Relaxed structures: Fm-3m Au(111) on F-43m GaSb(110)

11 cells of Au(111) on 3 of GaSb(110), with [2-31] along [1-1-2]; the film is strained by +2.4% and −4.0% in the plane and +1.1% along its normal. The learned potential PET-MAD placed the film on the substrate, for up to three pairs of terminations. DFT then relaxed up to 6 Å on each side of the interface, with the rest of the substrate held and the rest of the film rigid, and the same atoms of each slab alone.

The interface (Au55Ga33Sb33), relaxed in r2SCAN+rVV10:
121
Lattice="4.3202 6.1097 0 -8.6404 6.1097 0 0 0 48" pbc="T T F"
Sb -2.166 1.736 7.08
Sb -6.486 7.846 7.08
Sb -2.166 7.846 7.08
Ga -0.007 0.458 7.86
Ga -4.328 6.568 7.86
Ga -0.007 6.568 7.86
Ga -2.155 3.026 9.418
Ga -6.476 9.136 9.418
Ga -2.156 9.136 9.418
Sb -4.317 4.568 9.545
Sb 0.003 4.568 9.545
Sb -4.317 10.677 9.545
Ga 0.003 0.015 11.688
Sb -2.157 1.552 11.652
Ga -4.317 6.124 11.688
Ga 0.003 6.124 11.688
Sb -6.477 7.662 11.652
Sb -2.157 7.662 11.652
Ga -2.16 3.055 13.834
Ga 2.16 3.055 13.834
Sb -4.32 4.582 13.834
Sb 0 4.582 13.834
Ga -2.16 9.165 13.834
Sb -4.32 10.692 13.834
Ga 0 0 15.994
Sb -2.16 1.527 15.994
Ga -4.32 6.11 15.994
Ga 0 6.11 15.994
Sb -6.48 7.637 15.994
Sb -2.16 7.637 15.994
Ga -2.16 3.055 18.154
Ga 2.16 3.055 18.154
Sb -4.32 4.582 18.154
Sb 0 4.582 18.154
Ga -2.16 9.165 18.154
Sb -4.32 10.692 18.154
Ga 0 0 20.314
Sb -2.16 1.527 20.314
Ga -4.32 6.11 20.314
Ga 0 6.11 20.314
Sb -6.48 7.637 20.314
Sb -2.16 7.637 20.314
Ga -2.16 3.055 22.474
Ga 2.16 3.055 22.474
Sb -4.32 4.582 22.474
Sb 0 4.582 22.474
Ga -2.16 9.165 22.474
Sb -4.32 10.692 22.474
Ga -8.629 6.122 24.638
Ga -4.34 6.105 24.646
Ga -0.008 6.117 24.635
Sb -2.178 7.625 24.626
Sb 2.159 7.632 24.617
Sb -6.475 7.656 24.639
Ga -2.181 3.13 26.691
Ga 2.187 3.145 26.738
Sb -4.378 4.552 26.792
Sb -0.007 4.579 26.778
Ga -2.21 9.168 26.751
Sb -4.302 10.746 26.816
Sb -2.242 7.5 28.813
Sb 2.141 7.629 28.769
Sb -6.396 7.717 28.896
Ga 0.008 6.055 28.963
Ga -8.602 6.161 29.004
Ga -4.363 5.828 29.116
Au -4.95 4.049 30.985
Au 0.102 4.59 31.044
Au -5.77 9.52 30.97
Au -2.209 2.887 31.087
Au -2.59 5.629 31.24
Au -2.943 8.515 31.21
Au -3.464 11.211 31.165
Au 0.509 1.837 31.258
Au 2.497 6.123 31.27
Au -0.233 7.404 31.31
Au -5.345 6.77 31.407
Au -0.547 3.09 33.58
Au -3.283 4.162 33.601
Au 1.808 4.72 33.619
Au -0.934 5.847 33.641
Au -1.307 8.652 33.631
Au -4.083 9.725 33.577
Au -0.152 0.301 33.652
Au -6.064 5.275 33.658
Au -3.655 6.965 33.673
Au 1.441 7.517 33.652
Au -6.429 8.092 33.66
Au -1.243 1.567 36.016
Au 1.114 3.234 36.016
Au -1.636 4.345 36.016
Au -4.385 5.455 36.016
Au 0.721 6.011 36.016
Au -7.134 6.566 36.016
Au -2.028 7.122 36.016
Au -4.777 8.232 36.016
Au 0.328 8.788 36.016
Au -2.421 9.899 36.016
Au -5.17 11.01 36.016
Au 0.451 1.75 38.414
Au -2.298 2.861 38.414
Au -5.048 3.972 38.414
Au 0.058 4.527 38.414
Au -2.691 5.638 38.414
Au 2.415 6.193 38.414
Au -5.44 6.749 38.414
Au -0.335 7.304 38.414
Au -3.084 8.415 38.414
Au -5.833 9.526 38.414
Au -3.477 11.192 38.414
Au -0.216 0.257 40.875
Au -0.609 3.034 40.875
Au -3.358 4.145 40.875
Au 1.748 4.7 40.875
Au -6.107 5.256 40.875
Au -1.001 5.811 40.875
Au -3.751 6.922 40.875
Au 1.355 7.477 40.875
Au -6.5 8.033 40.875
Au -1.394 8.588 40.875
Au -4.143 9.699 40.875

The strained slab of Fm-3m Au(111) alone (Au55), relaxed in r2SCAN+rVV10:
55
Lattice="4.3202 6.1097 0 -8.6404 6.1097 0 0 0 23.04" pbc="T T F"
Au 0.533 1.819 6.662
Au -2.215 2.931 6.661
Au -4.962 4.041 6.663
Au 0.142 4.596 6.661
Au -2.607 5.708 6.661
Au 2.497 6.263 6.66
Au -5.357 6.819 6.668
Au -0.251 7.373 6.659
Au -2.999 8.485 6.663
Au -5.75 9.596 6.663
Au -3.394 11.261 6.664
Au -0.16 0.3 9.122
Au -0.552 3.077 9.122
Au -3.301 4.188 9.122
Au 1.803 4.744 9.122
Au -6.05 5.299 9.122
Au -0.944 5.855 9.122
Au -3.692 6.965 9.122
Au 1.412 7.521 9.121
Au -6.444 8.076 9.122
Au -1.336 8.631 9.123
Au -4.087 9.742 9.123
Au -1.23 1.567 11.522
Au 1.127 3.233 11.522
Au -1.623 4.344 11.522
Au -4.372 5.455 11.522
Au 0.734 6.01 11.522
Au -7.121 6.565 11.522
Au -2.015 7.121 11.522
Au -4.765 8.232 11.522
Au 0.341 8.787 11.522
Au -2.408 9.898 11.522
Au -5.157 11.009 11.522
Au 0.464 1.749 13.921
Au -2.286 2.86 13.921
Au -5.035 3.971 13.921
Au 0.071 4.526 13.921
Au -2.678 5.637 13.921
Au 2.427 6.193 13.921
Au -5.428 6.748 13.921
Au -0.322 7.303 13.921
Au -3.071 8.414 13.921
Au -5.82 9.525 13.921
Au -3.464 11.191 13.921
Au -0.203 0.256 16.381
Au -0.596 3.033 16.381
Au -3.345 4.144 16.381
Au 1.761 4.7 16.381
Au -6.094 5.255 16.381
Au -0.989 5.81 16.381
Au -3.738 6.921 16.381
Au 1.368 7.477 16.381
Au -6.487 8.032 16.381
Au -1.381 8.588 16.381
Au -4.13 9.698 16.381
